Relaxed structures from a DFT study of interstitial H in amorphous In-Ga-Zn oxide (In:Ga:Zn = 1:1:4)

They can include metastable forms and reference structures, such as a clean host or a free molecule. Learned potentials proposed many of the starting structures, and made any amorphous part.

A periodic cell (Ga12HIn12O84Zn48, charge +1), relaxed in r2SCAN:
157
Lattice="12.5053 0 0 0 12.5053 0 0 0 12.5053" pbc="T T T"
O 0.452 7.834 0.037
O 1.213 1.833 0.257
Zn 11.106 7.332 0.368
O 9.931 5.696 0.544
Ga 3.67 5.16 0.633
In 7.802 5.425 0.581
Zn 3.5 8.477 0.558
O 5.264 11.047 0.594
O 10.532 12.183 0.746
O 5.442 8.055 0.775
Zn 6.624 9.677 0.784
O 6.027 2.76 1.112
O 1.761 5.232 1.057
Ga 7.474 1.643 1.2
In 10.86 1.791 1.224
Zn 0.902 9.303 1.207
O 0.541 11.154 1.235
Zn 1.213 3.415 1.404
Zn 1.46 0.36 1.594
O 8.969 2.62 1.656
O 3.273 0.629 2.135
O 11.806 3.541 2.134
O 2.344 8.282 2.122
Zn 10.688 5.097 2.282
Zn 1.14 6.641 2.264
O 11.684 6.799 2.306
In 5.065 12.145 2.269
O 4.265 5.227 2.428
O 7.048 5.85 2.427
Zn 5.443 6.977 2.442
Zn 5.877 4.07 2.528
O 7.014 9.707 2.636
O 7 0.548 2.673
O 12.315 0.895 2.691
In 11.489 11.454 2.799
O 12.069 9.393 3.268
O 1.886 3.216 3.371
Zn 8.785 3.187 3.556
Ga 10.981 7.928 3.566
O 9.157 8.012 3.618
O 9.583 11.167 3.619
Ga 8.465 9.725 3.729
Zn 2.94 1.599 3.797
O 9.576 4.941 3.894
Zn 8.629 0.288 3.991
In 12.372 2.754 3.977
O 6.908 3.322 3.977
Zn 2.981 4.77 3.951
Zn 8.141 6.271 3.979
Zn 2.921 8.099 3.973
O 9.931 1.732 4.141
O 4.881 7.88 4.09
O 1.734 6.403 4.233
Zn 5.767 9.595 4.161
O 5.1 11.402 4.207
Zn 6.213 1.504 4.288
O 4.518 2.221 4.71
Zn 0.626 9.657 4.92
O 11.32 6.966 5.128
O 2.418 0.26 5.176
O 2.563 9.584 5.204
O 12.216 11.358 5.25
O 7.47 9.934 5.341
Zn 5.804 4.035 5.447
Zn 3.571 11.254 5.352
O 12.182 4.428 5.491
O 6.862 5.823 5.457
O 7.424 0.66 5.605
O 4.103 5.118 5.556
Zn 10.215 4.689 5.746
Ga 0.517 6.214 5.663
O 12.338 1.759 5.778
Zn 5.108 6.849 5.772
H 10.575 6.989 5.78
Ga 0.794 0.185 5.993
Zn 10.391 1.633 6.015
O 0.694 8.173 6.339
O 10.039 9.228 6.336
Zn 4.094 1.915 6.537
Zn 10.691 11.089 6.509
In 6.564 11.587 6.635
O 9.398 3.193 6.78
O 9.54 6.172 6.933
Ga 8.33 9.101 6.874
O 4.768 10.569 6.936
O 2.354 2.896 6.993
O 5.947 2.907 7.064
Zn 0.401 3.291 7.067
Zn 3.006 4.701 7.107
Ga 7.698 6.069 7.088
O 9.851 0.188 7.165
O 1.209 5.625 7.333
O 7.106 7.804 7.265
Zn 11.638 8.684 7.346
In 2.488 8.806 7.261
In 7.786 1.878 7.45
O 4.278 7.717 7.354
O 0.927 0.207 7.802
O 7.454 10.246 8.045
O 3.991 0.787 8.101
O 11.53 10.451 8.255
Zn 2.18 1.505 8.412
In 5.716 8.991 8.447
O 6.818 0.291 8.508
O 7.087 5.16 8.526
Zn 3.881 11.426 8.509
Zn 10.123 3.588 8.619
O 11.9 2.848 8.679
Zn 5.604 3.931 8.697
O 2.325 10.322 8.699
Zn 10.036 6.727 8.787
O 3.885 4.851 8.892
O 11.802 7.512 8.929
Ga 0.778 6.414 8.974
Zn 0.591 11.358 9.092
In 10.403 0.398 9.154
Zn 3.875 6.748 9.157
O 2.134 7.676 9.229
O 9.021 2.023 9.266
O 9.142 8.357 9.441
Zn 5.262 0.987 9.6
Zn 7.465 11.258 9.742
O 9.905 5.107 9.797
O 5.32 10.706 9.846
O 5.309 7.665 10.019
O 2.082 2.342 10.111
In 10.851 9.529 10.065
O 6.012 2.685 10.164
Zn 7.942 5.393 10.166
O 9.445 11.371 10.221
Zn 2.715 4.166 10.285
O 12.067 0.31 10.411
O 1.046 5.244 10.375
Zn 1.877 9.252 10.429
In 0.104 2.345 10.641
Zn 7.889 2.195 10.814
O 0.195 10.231 10.775
O 4.081 0.358 11.085
Ga 8.503 8.474 11.201
O 7.545 6.923 11.524
Ga 4.41 11.092 11.471
O 8.103 4.022 11.578
Zn 10.139 4.366 11.604
Ga 5.506 7.015 11.701
O 7.674 10.056 11.71
Zn 2.948 1.68 11.849
O 3.077 9.847 11.792
O 11.045 2.753 11.871
Zn 5.525 3.387 11.867
Zn 1.448 6.374 11.881
O 3.541 3.638 12.042
O 3.462 6.698 12.027
O 10.169 8.723 11.966
Zn 12.093 11.641 12.039
O 7.805 0.768 12.125
Zn 8.966 11.682 12.134
O 5.65 5.309 12.446

A periodic cell (Ga12HIn12O84Zn48, charge +1), relaxed in HSE06:
157
Lattice="12.5053 0 0 0 12.5053 0 0 0 12.5053" pbc="T T T"
O 0.445 7.814 0.06
O 1.212 1.821 0.27
Zn 11.094 7.339 0.393
Zn 3.506 8.476 0.543
Ga 3.668 5.161 0.624
In 7.804 5.447 0.571
O 9.924 5.695 0.561
O 5.254 11.05 0.59
O 10.536 12.192 0.737
O 5.438 8.05 0.765
Zn 6.608 9.677 0.791
O 6.043 2.756 1.103
O 1.765 5.229 1.057
Ga 7.476 1.632 1.202
In 10.874 1.794 1.22
Zn 0.921 9.316 1.171
O 0.528 11.155 1.221
Zn 1.206 3.413 1.407
Zn 1.448 0.36 1.605
O 8.983 2.574 1.668
O 2.345 8.3 2.108
O 3.262 0.623 2.152
O 11.804 3.534 2.157
Zn 1.135 6.66 2.246
Zn 10.696 5.101 2.298
O 11.675 6.811 2.327
In 5.044 12.151 2.252
O 4.269 5.221 2.412
O 7.057 5.846 2.414
Zn 5.448 6.968 2.433
Zn 5.887 4.068 2.51
O 7.033 9.667 2.633
O 6.973 0.543 2.667
O 12.287 0.883 2.694
In 11.463 11.447 2.75
O 12.044 9.415 3.288
O 1.884 3.209 3.379
Zn 8.786 3.175 3.556
Ga 10.984 7.938 3.59
O 9.164 8.009 3.64
O 9.573 11.162 3.582
Ga 8.47 9.716 3.73
Zn 2.948 1.596 3.815
Zn 2.981 4.779 3.937
O 9.574 4.928 3.901
Zn 8.618 0.275 3.995
In 12.385 2.75 3.98
O 6.903 3.322 3.97
Zn 8.144 6.258 3.975
Zn 2.925 8.11 3.956
O 4.882 7.875 4.08
Zn 5.778 9.592 4.146
O 9.904 1.717 4.169
O 1.734 6.41 4.223
O 5.067 11.371 4.151
Zn 6.222 1.503 4.291
O 4.527 2.203 4.728
Zn 0.625 9.682 4.924
O 11.325 6.975 5.149
O 2.413 0.259 5.192
O 2.563 9.579 5.201
O 7.474 9.947 5.339
Zn 3.569 11.249 5.327
O 12.225 11.365 5.297
Zn 5.815 4.03 5.451
O 12.186 4.434 5.484
O 4.108 5.112 5.548
O 6.87 5.822 5.467
O 7.41 0.642 5.62
Ga 0.523 6.221 5.651
O 12.341 1.768 5.772
Zn 10.216 4.676 5.751
Zn 5.108 6.842 5.758
H 10.575 6.958 5.791
Ga 0.796 0.198 6.011
Zn 10.397 1.631 6.028
O 0.695 8.188 6.34
O 10.029 9.234 6.344
Zn 10.694 11.088 6.52
Zn 4.103 1.926 6.555
In 6.577 11.585 6.666
O 9.389 3.182 6.794
O 9.544 6.169 6.932
Ga 8.322 9.104 6.861
O 4.787 10.582 6.923
O 2.364 2.904 7.008
O 5.968 2.909 7.075
Zn 0.415 3.308 7.055
Zn 3.013 4.709 7.106
Ga 7.706 6.075 7.092
O 9.847 0.184 7.174
In 2.487 8.804 7.245
O 1.224 5.648 7.314
O 4.28 7.735 7.344
O 7.111 7.806 7.26
Zn 11.632 8.685 7.343
In 7.788 1.867 7.453
O 0.926 0.232 7.816
O 3.999 0.788 8.115
O 7.447 10.228 8.051
O 11.504 10.445 8.276
Zn 2.196 1.513 8.421
In 5.716 8.981 8.437
O 6.833 0.283 8.517
O 7.091 5.183 8.533
Zn 3.888 11.421 8.491
Zn 10.121 3.571 8.629
O 11.925 2.923 8.679
Zn 5.619 3.943 8.701
O 2.319 10.328 8.66
Zn 10.054 6.712 8.79
O 3.89 4.857 8.89
O 11.81 7.51 8.92
Ga 0.793 6.428 8.956
Zn 3.877 6.757 9.15
Zn 0.573 11.356 9.066
In 10.347 0.345 9.164
O 2.141 7.693 9.209
O 9.026 2.003 9.272
O 9.163 8.339 9.464
Zn 5.268 0.991 9.609
O 9.896 5.099 9.803
O 5.308 10.695 9.842
Zn 7.445 11.225 9.761
O 5.313 7.669 10.015
O 2.055 2.347 10.124
In 10.859 9.508 10.075
O 6.02 2.69 10.166
Zn 7.947 5.392 10.175
O 9.43 11.335 10.238
Zn 2.707 4.166 10.277
O 12.018 0.321 10.392
O 1.065 5.274 10.358
Zn 1.893 9.283 10.395
In 0.076 2.335 10.604
Zn 7.889 2.199 10.819
O 0.193 10.235 10.763
O 4.079 0.36 11.092
Ga 8.511 8.476 11.209
O 7.548 6.931 11.528
Ga 4.404 11.097 11.468
O 8.107 4.026 11.595
Zn 10.138 4.369 11.616
Ga 5.508 7.016 11.695
O 7.666 10.042 11.718
Zn 2.932 1.689 11.845
O 3.072 9.854 11.785
O 11.088 2.782 11.894
Zn 5.527 3.397 11.87
Zn 1.451 6.372 11.882
O 3.547 3.645 12.032
O 3.466 6.696 12.023
O 10.17 8.73 11.976
Zn 12.088 11.65 12.02
O 7.805 0.765 12.127
Zn 8.957 11.677 12.144
O 5.658 5.318 12.439

A periodic cell (Ga12In12O84Zn48), relaxed in r2SCAN:
156
Lattice="12.5053 0 0 0 12.5053 0 0 0 12.5053" pbc="T T T"
O 0.468 7.817 0.111
O 1.228 1.819 0.243
Zn 11.114 7.333 0.417
O 9.94 5.687 0.549
Ga 3.677 5.157 0.626
In 7.814 5.46 0.593
Zn 3.486 8.486 0.561
O 5.314 11.057 0.584
O 10.545 12.165 0.721
O 5.438 8.06 0.779
Zn 6.652 9.665 0.794
O 1.77 5.214 1.045
O 6.024 2.735 1.12
Ga 7.498 1.649 1.202
In 10.859 1.754 1.24
O 0.531 11.12 1.258
Zn 1.221 3.397 1.399
Zn 0.848 9.256 1.36
Zn 1.449 0.336 1.573
O 8.985 2.619 1.685
O 3.267 0.621 2.111
O 11.816 3.518 2.12
O 2.374 8.269 2.143
In 5.074 12.17 2.243
Zn 10.7 5.078 2.281
Zn 1.152 6.617 2.266
O 4.283 5.213 2.419
O 7.053 5.849 2.441
O 11.695 6.772 2.35
Zn 5.448 6.976 2.443
Zn 5.904 4.066 2.523
O 7.064 9.631 2.633
O 7.017 0.54 2.663
O 12.329 0.879 2.693
In 11.527 11.425 2.865
O 12.093 9.329 3.294
O 1.901 3.204 3.357
Zn 8.825 3.186 3.617
O 9.202 7.969 3.64
O 9.589 11.146 3.58
Ga 11.037 7.818 3.734
Ga 8.513 9.676 3.738
Zn 2.947 1.589 3.779
Zn 3.01 4.749 3.943
O 9.592 4.951 3.89
Zn 8.652 0.266 3.982
In 12.377 2.754 3.978
O 6.928 3.316 3.977
Zn 8.15 6.273 4.001
Zn 2.946 8.089 3.995
O 9.957 1.7 4.132
O 4.906 7.874 4.097
Zn 5.788 9.595 4.13
O 1.806 6.382 4.21
O 5.116 11.401 4.169
Zn 6.233 1.499 4.273
O 4.531 2.206 4.696
Zn 0.665 9.642 4.935
O 2.437 0.264 5.168
O 2.609 9.598 5.196
O 12.234 11.352 5.203
O 11.379 6.924 5.293
O 7.454 9.937 5.312
Zn 3.6 11.262 5.335
Zn 5.819 4.032 5.441
O 12.236 4.396 5.463
O 6.862 5.808 5.471
O 7.447 0.659 5.587
O 4.119 5.109 5.561
Ga 0.568 6.218 5.625
Zn 10.352 5.061 5.715
O 12.353 1.743 5.772
Zn 5.117 6.855 5.786
Ga 0.803 0.175 5.971
Zn 10.399 1.677 6.023
O 9.98 9.27 6.244
O 0.774 8.182 6.327
Zn 4.095 1.918 6.525
Zn 10.749 11.055 6.553
In 6.586 11.589 6.612
O 9.385 3.213 6.739
Ga 8.303 9.081 6.833
O 4.784 10.593 6.929
O 2.359 2.886 6.991
O 5.947 2.915 7.065
Zn 0.398 3.287 7.053
Zn 3.006 4.697 7.102
Ga 7.638 6.045 7.136
O 9.449 6.083 7.103
Zn 11.485 8.367 7.073
O 9.922 0.181 7.162
O 7.061 7.804 7.229
O 1.227 5.619 7.318
In 2.493 8.835 7.28
In 7.807 1.904 7.422
O 4.274 7.727 7.366
O 0.95 0.17 7.779
O 7.462 10.24 8.018
O 4.002 0.806 8.104
O 11.625 10.277 8.15
Zn 2.173 1.491 8.403
In 5.721 8.999 8.447
O 6.841 0.306 8.474
Zn 10.119 3.621 8.545
Zn 3.911 11.446 8.506
O 6.951 5.238 8.603
O 11.892 2.839 8.674
Zn 5.563 3.908 8.706
O 2.376 10.335 8.729
O 11.772 7.461 8.845
O 3.857 4.852 8.899
Ga 0.78 6.416 8.948
Zn 9.998 6.689 8.87
Zn 0.575 11.301 9.037
In 10.407 0.438 9.159
Zn 3.875 6.752 9.162
O 2.125 7.681 9.244
O 9.024 2.046 9.261
O 9.113 8.352 9.418
Zn 5.29 0.983 9.591
Zn 7.506 11.275 9.692
O 9.879 5.051 9.843
O 5.376 10.73 9.841
In 10.901 9.446 9.945
O 5.285 7.702 10.035
O 2.075 2.335 10.104
O 6.023 2.679 10.17
Zn 7.921 5.34 10.186
O 9.459 11.364 10.176
Zn 2.69 4.167 10.289
O 12.079 0.28 10.395
O 1.035 5.26 10.371
Zn 1.901 9.265 10.442
In 0.098 2.314 10.64
O 0.195 10.203 10.746
Zn 7.903 2.188 10.812
O 4.109 0.361 11.082
Ga 8.535 8.476 11.195
O 7.551 6.937 11.531
Ga 4.455 11.095 11.464
O 8.08 4.005 11.626
Zn 10.13 4.321 11.638
Ga 5.51 7.027 11.703
O 7.722 10.048 11.74
Zn 2.962 1.677 11.836
O 3.126 9.854 11.78
O 11.038 2.708 11.878
Zn 5.547 3.391 11.876
Zn 1.446 6.384 11.879
O 10.232 8.673 11.889
O 3.556 3.636 12.027
O 3.462 6.7 12.03
Zn 12.076 11.571 12.029
O 7.834 0.77 12.128
Zn 8.987 11.667 12.107
O 5.657 5.317 12.447

A periodic cell (Ga12HIn12O84Zn48, charge -1), relaxed in r2SCAN:
157
Lattice="12.5053 0 0 0 12.5053 0 0 0 12.5053" pbc="T T T"
O 0.543 7.902 0.007
O 1.174 1.811 0.282
Zn 11.157 7.42 0.406
Zn 3.535 8.464 0.473
Ga 3.69 5.13 0.584
In 7.788 5.385 0.64
O 9.911 5.727 0.616
O 5.166 10.915 0.589
O 10.463 12.063 0.678
O 5.446 7.994 0.788
Zn 6.61 9.629 0.843
O 1.775 5.185 0.991
O 6.127 2.848 1.079
O 0.496 11.105 1.09
Ga 7.429 1.56 1.224
In 10.853 1.697 1.185
Zn 1.005 9.286 1.336
Zn 1.172 3.394 1.428
Zn 1.323 0.317 1.599
O 8.98 2.392 1.784
O 11.767 3.514 2.109
O 2.495 8.22 2.098
O 3.126 0.553 2.186
Zn 1.253 6.608 2.221
O 11.806 6.796 2.228
In 4.904 12.052 2.237
Zn 10.731 5.144 2.34
O 4.248 5.17 2.397
O 6.734 0.473 2.538
O 7.014 5.806 2.473
Zn 5.412 6.929 2.461
Zn 5.878 4.036 2.567
O 7.097 9.696 2.645
In 11.327 11.208 2.581
O 12.16 0.765 2.669
O 9.966 9.085 2.684
O 0.018 9.424 3.242
O 1.832 3.162 3.391
Ga 11.232 8.051 3.473
Zn 8.82 3.192 3.594
Ga 8.604 9.891 3.644
Zn 2.934 1.579 3.831
O 9.658 11.427 3.847
Zn 2.976 4.701 3.94
O 9.514 5.002 3.857
In 12.246 2.659 3.966
O 6.936 3.252 3.968
Zn 2.99 8.084 3.981
Zn 8.042 6.301 4.072
O 4.947 7.84 4.123
Zn 5.871 9.552 4.147
Zn 6.274 1.404 4.168
O 1.818 6.376 4.169
O 5.034 11.288 4.154
O 10.149 2.066 4.447
H 8.393 7.813 4.406
O 4.575 2.173 4.689
Zn 9.156 0.442 4.799
O 11.341 7.006 4.985
Zn 0.729 9.688 5.022
O 2.547 0.287 5.321
O 2.655 9.5 5.278
O 7.507 10.087 5.272
Zn 5.783 3.924 5.44
O 12.165 4.466 5.434
Zn 3.597 11.192 5.385
O 12.37 11.342 5.433
O 4.102 5.092 5.523
Ga 0.521 6.233 5.517
O 6.826 5.638 5.572
O 7.412 0.752 5.651
Zn 10.253 5.009 5.68
O 0.026 1.815 5.84
Zn 5.155 6.807 5.81
Ga 0.893 0.207 6.101
O 0.667 8.121 6.324
O 9.976 9.302 6.307
Zn 10.674 2.023 6.404
Zn 4.098 1.853 6.511
Zn 10.761 11.073 6.472
In 6.582 11.628 6.641
Ga 8.242 9.093 6.716
Zn 11.207 7.939 6.781
O 9.853 0.311 6.949
O 9.347 3.389 6.891
O 2.463 2.945 7.048
Zn 0.538 3.462 7.022
O 9.53 6.264 7.047
O 4.808 10.578 6.958
O 5.918 2.904 7.122
Zn 3.08 4.768 7.124
Ga 7.694 6.062 7.133
O 7.006 7.798 7.112
O 1.208 5.605 7.269
In 2.421 8.717 7.299
O 4.24 7.664 7.396
In 7.797 1.956 7.474
O 1.031 0.253 7.907
O 7.441 10.208 7.993
O 4.03 0.774 8.132
O 11.295 10.828 8.338
In 5.695 8.982 8.398
O 6.854 0.305 8.492
Zn 2.263 1.578 8.455
Zn 3.825 11.414 8.477
O 11.931 2.942 8.573
O 7.059 5.231 8.617
Zn 10.126 3.613 8.7
Zn 5.593 3.956 8.725
O 11.723 7.508 8.717
O 2.304 10.282 8.683
O 3.875 4.875 8.95
Ga 0.71 6.406 8.897
Zn 9.967 6.684 8.938
In 10.301 0.168 9.058
Zn 0.565 11.358 9.073
O 2.071 7.638 9.249
O 9.093 1.957 9.269
Zn 3.849 6.772 9.265
O 9.027 8.313 9.41
Zn 5.297 0.976 9.616
Zn 7.381 11.226 9.706
In 10.814 9.44 9.832
O 5.333 10.726 9.834
O 9.935 5.08 9.925
O 5.323 7.715 10.036
O 6.08 2.673 10.149
O 2.012 2.361 10.156
Zn 7.949 5.317 10.244
O 9.276 11.296 10.22
Zn 2.655 4.18 10.301
O 0.979 5.266 10.334
O 11.949 0.294 10.401
In 0.002 2.293 10.541
Zn 1.786 9.204 10.454
O 0.119 10.171 10.639
Zn 7.967 2.153 10.831
O 4.085 0.367 11.116
Ga 8.523 8.445 11.215
Ga 4.39 11.076 11.442
O 8.145 3.969 11.65
O 7.571 6.888 11.563
Zn 10.177 4.378 11.748
Ga 5.566 7.005 11.691
O 3.062 9.82 11.72
Zn 5.552 3.362 11.842
Zn 1.434 6.38 11.847
O 10.259 8.64 11.784
O 7.661 9.962 11.794
Zn 2.888 1.663 11.863
O 11.015 2.717 11.863
Zn 12.016 11.537 11.939
O 3.568 3.6 12.006
O 3.468 6.659 11.953
O 7.765 0.733 12.118
Zn 8.868 11.602 12.127
O 5.657 5.294 12.409

A periodic cell (Ga12HIn12O84Zn48, charge -1), relaxed in HSE06:
157
Lattice="12.5053 0 0 0 12.5053 0 0 0 12.5053" pbc="T T T"
O 0.508 7.851 0.092
O 1.223 1.809 0.301
Zn 11.115 7.412 0.463
Zn 3.514 8.479 0.476
Ga 3.691 5.137 0.574
In 7.793 5.418 0.632
O 9.908 5.72 0.614
O 5.158 10.936 0.581
O 10.5 12.104 0.687
O 5.428 8.003 0.781
Zn 6.587 9.631 0.826
O 1.787 5.186 0.993
O 6.14 2.852 1.071
O 0.521 11.133 1.107
Ga 7.448 1.579 1.229
In 10.868 1.734 1.183
Zn 0.947 9.294 1.341
Zn 1.181 3.395 1.435
Zn 1.391 0.334 1.591
O 9 2.403 1.786
O 11.776 3.518 2.127
O 2.462 8.271 2.101
O 3.171 0.514 2.238
Zn 1.233 6.633 2.192
Zn 10.719 5.134 2.338
O 11.793 6.777 2.289
In 4.95 12.035 2.25
O 4.257 5.17 2.38
Zn 5.412 6.923 2.446
O 6.747 0.496 2.538
O 7.024 5.815 2.462
Zn 5.897 4.04 2.552
O 7.046 9.771 2.63
In 11.406 11.341 2.598
O 12.207 0.816 2.662
O 9.711 8.734 2.777
O 12.357 9.457 3.234
O 1.84 3.155 3.399
Ga 11.156 8.005 3.52
Zn 8.827 3.181 3.616
Ga 8.575 9.881 3.596
O 9.676 11.377 3.747
Zn 2.953 1.579 3.846
Zn 2.971 4.714 3.917
O 9.507 5 3.862
In 12.259 2.68 3.974
O 6.935 3.252 3.966
Zn 2.991 8.089 3.967
Zn 8.013 6.274 4.095
O 4.94 7.833 4.114
Zn 6.29 1.403 4.183
O 1.818 6.389 4.155
Zn 5.864 9.546 4.151
O 5.05 11.295 4.166
O 10.15 2.009 4.415
O 4.589 2.157 4.713
H 8.255 7.733 4.692
Zn 9.162 0.378 4.758
Zn 0.709 9.701 4.974
O 11.354 6.99 5.05
O 2.635 9.529 5.237
O 7.527 10.084 5.244
O 2.538 0.297 5.348
O 12.181 4.464 5.423
Zn 3.597 11.209 5.369
O 12.368 11.359 5.428
Zn 5.765 3.89 5.452
O 4.078 5.074 5.515
Ga 0.545 6.235 5.514
O 7.435 0.709 5.643
O 6.783 5.597 5.612
Zn 10.292 5.09 5.653
O 0.006 1.82 5.832
Zn 5.143 6.778 5.794
Ga 0.881 0.223 6.108
O 0.695 8.15 6.303
O 9.987 9.291 6.315
Zn 10.639 1.998 6.366
Zn 4.081 1.847 6.527
Zn 10.78 11.049 6.5
Ga 8.242 9.039 6.647
In 6.604 11.594 6.627
Zn 11.262 7.986 6.813
O 9.87 0.276 6.949
O 9.307 3.334 6.878
O 4.826 10.57 6.944
Zn 0.523 3.454 7.017
O 2.443 2.936 7.062
O 5.92 2.873 7.138
Zn 3.066 4.752 7.117
Ga 7.681 6.032 7.142
O 9.511 6.212 7.075
O 7.018 7.773 7.143
O 1.212 5.627 7.255
In 2.443 8.747 7.257
O 4.246 7.691 7.369
In 7.791 1.923 7.465
O 0.983 0.281 7.913
O 7.458 10.173 7.954
O 4.017 0.767 8.144
In 5.721 8.964 8.387
O 11.294 10.801 8.367
O 6.855 0.278 8.468
Zn 2.259 1.564 8.467
Zn 3.872 11.4 8.475
O 11.912 2.986 8.571
O 7.048 5.231 8.639
O 2.304 10.31 8.63
Zn 10.086 3.61 8.669
Zn 5.603 3.948 8.726
O 11.742 7.516 8.723
O 3.878 4.878 8.931
Ga 0.739 6.435 8.879
Zn 9.988 6.686 8.93
In 10.289 0.147 9.053
Zn 0.555 11.363 9.062
Zn 3.862 6.779 9.217
O 2.094 7.67 9.206
O 9.091 1.929 9.266
O 9.072 8.309 9.464
Zn 5.308 0.978 9.602
Zn 7.402 11.199 9.668
O 5.346 10.711 9.828
O 9.914 5.076 9.911
In 10.835 9.435 9.875
O 5.324 7.71 10.024
O 1.978 2.38 10.152
O 6.085 2.665 10.155
O 9.279 11.294 10.226
Zn 2.65 4.192 10.285
O 1.004 5.312 10.316
Zn 7.946 5.344 10.258
O 11.927 0.305 10.392
Zn 1.841 9.259 10.383
In 12.477 2.297 10.49
O 0.144 10.176 10.651
Zn 7.969 2.162 10.827
O 4.08 0.365 11.092
Ga 8.547 8.461 11.25
Ga 4.401 11.088 11.434
O 7.571 6.915 11.578
O 8.139 3.985 11.662
Zn 10.166 4.381 11.727
Ga 5.553 7.02 11.687
O 3.081 9.826 11.695
Zn 2.896 1.688 11.827
Zn 5.567 3.384 11.842
O 10.272 8.674 11.832
O 7.684 9.972 11.818
O 11.079 2.759 11.883
Zn 1.438 6.391 11.852
Zn 12.041 11.56 11.942
O 3.583 3.622 11.98
O 3.467 6.673 11.964
O 7.795 0.753 12.131
Zn 8.886 11.624 12.132
O 5.664 5.316 12.403

A periodic cell (Ga12HIn12O84Zn48, charge +1), relaxed in r2SCAN:
157
Lattice="12.5053 0 0 0 12.5053 0 0 0 12.5053" pbc="T T T"
O 0.463 7.81 0.015
O 1.165 1.885 0.246
Zn 11.122 7.336 0.392
O 9.934 5.703 0.541
Ga 3.677 5.171 0.635
In 7.808 5.479 0.579
Zn 3.597 8.449 0.561
O 5.253 11.029 0.586
O 5.507 8.049 0.715
O 10.554 12.154 0.731
Zn 1.126 9.415 0.848
Zn 6.651 9.705 0.765
O 6.025 2.726 1.136
O 1.768 5.267 1.051
Ga 7.51 1.65 1.219
In 10.861 1.768 1.247
O 0.566 11.179 1.173
Zn 1.193 3.46 1.416
Zn 1.428 0.405 1.58
O 8.99 2.622 1.702
O 3.254 0.743 2.04
O 11.789 3.543 2.121
O 2.356 8.359 2.052
Zn 1.124 6.758 2.187
In 5.044 12.261 2.177
Zn 10.684 5.106 2.288
O 11.653 6.826 2.319
O 4.307 5.234 2.406
O 7.096 5.883 2.448
Zn 5.508 7.016 2.422
Zn 5.912 4.075 2.531
O 7.11 9.494 2.577
O 7.025 0.534 2.665
O 12.299 0.864 2.694
In 11.51 11.388 2.762
O 1.858 3.233 3.36
O 12.03 9.389 3.369
Zn 8.821 3.239 3.632
O 9.599 11.19 3.614
Ga 11.066 7.849 3.73
Zn 2.946 1.645 3.759
Ga 8.447 9.774 3.771
Zn 2.97 4.802 3.885
O 9.579 5.018 3.902
Zn 2.939 8.16 3.9
Zn 8.69 0.324 4.021
In 12.324 2.754 3.983
O 6.927 3.323 3.985
Zn 8.138 6.342 4.044
O 4.887 7.907 4.038
O 9.237 8.088 3.994
O 5.056 11.405 4.043
O 1.786 6.441 4.143
Zn 5.798 9.633 4.102
O 9.981 1.781 4.167
Zn 6.244 1.482 4.287
O 4.542 2.208 4.681
Zn 0.711 9.686 4.884
O 2.466 0.313 5.171
O 2.642 9.643 5.154
O 11.399 6.98 5.318
O 7.387 10.011 5.285
Zn 3.64 11.306 5.301
O 12.27 11.364 5.261
Zn 5.78 4.022 5.425
O 12.213 4.426 5.445
O 4.087 5.109 5.511
O 6.824 5.847 5.483
O 7.465 0.676 5.617
Ga 0.585 6.23 5.583
H 9.62 8.661 5.634
Zn 10.351 5.121 5.721
Zn 5.066 6.852 5.698
O 12.341 1.759 5.789
Ga 0.833 0.217 5.973
Zn 10.384 1.7 6.07
O 0.838 8.194 6.281
Zn 4.062 1.883 6.498
O 9.877 9.147 6.463
Zn 10.842 11.113 6.562
In 6.737 11.505 6.632
O 9.351 3.224 6.771
O 4.828 10.621 6.928
O 2.338 2.877 6.98
O 5.906 2.901 7.049
Zn 0.39 3.32 7.041
Zn 3.008 4.673 7.061
Ga 7.592 6.024 7.149
O 9.417 6.156 7.097
Zn 11.663 8.403 7.148
O 9.921 0.157 7.18
In 2.547 8.857 7.209
O 1.234 5.618 7.281
O 4.287 7.715 7.303
In 7.753 1.914 7.444
O 7.067 7.778 7.422
Ga 8.497 8.848 7.671
O 0.959 0.177 7.784
O 3.984 0.839 8.125
O 11.614 10.217 8.14
O 7.452 10.234 8.197
Zn 2.157 1.521 8.422
In 5.619 9.051 8.419
O 6.838 0.282 8.523
Zn 3.893 11.485 8.463
Zn 10.107 3.58 8.56
O 6.99 5.115 8.589
O 11.9 2.865 8.672
Zn 5.539 3.856 8.707
O 2.382 10.325 8.684
Zn 10.157 6.554 8.843
O 3.855 4.83 8.866
Ga 0.848 6.391 8.93
O 11.836 7.456 8.894
Zn 0.596 11.309 9.021
Zn 3.917 6.721 9.087
In 10.376 0.438 9.185
O 2.175 7.669 9.193
O 9.001 2.03 9.274
O 9.204 8.328 9.343
Zn 5.254 0.964 9.625
Zn 7.419 11.306 9.835
O 9.887 5.012 9.868
O 5.248 10.731 9.871
O 5.258 7.718 10.006
In 10.984 9.465 10.02
O 2.075 2.338 10.129
O 6.005 2.657 10.192
Zn 7.928 5.283 10.177
O 9.52 11.316 10.199
Zn 2.723 4.152 10.286
O 1.06 5.235 10.35
O 12.091 0.304 10.362
Zn 1.965 9.237 10.361
In 0.093 2.356 10.64
O 0.27 10.235 10.745
Zn 7.882 2.179 10.826
O 4.064 0.379 11.138
Ga 8.505 8.486 11.154
O 7.57 6.93 11.448
Ga 4.347 11.104 11.491
O 8.082 3.989 11.646
Ga 5.52 7.001 11.647
Zn 10.119 4.296 11.68
O 7.685 10.066 11.65
Zn 1.476 6.365 11.845
O 10.201 8.64 11.829
Zn 2.932 1.706 11.896
O 10.988 2.658 11.852
Zn 5.541 3.38 11.896
O 2.99 9.857 11.866
O 3.557 3.652 12.045
O 3.486 6.696 12.014
Zn 12.109 11.687 11.991
O 7.828 0.75 12.139
Zn 9.022 11.693 12.099
O 5.687 5.316 12.427
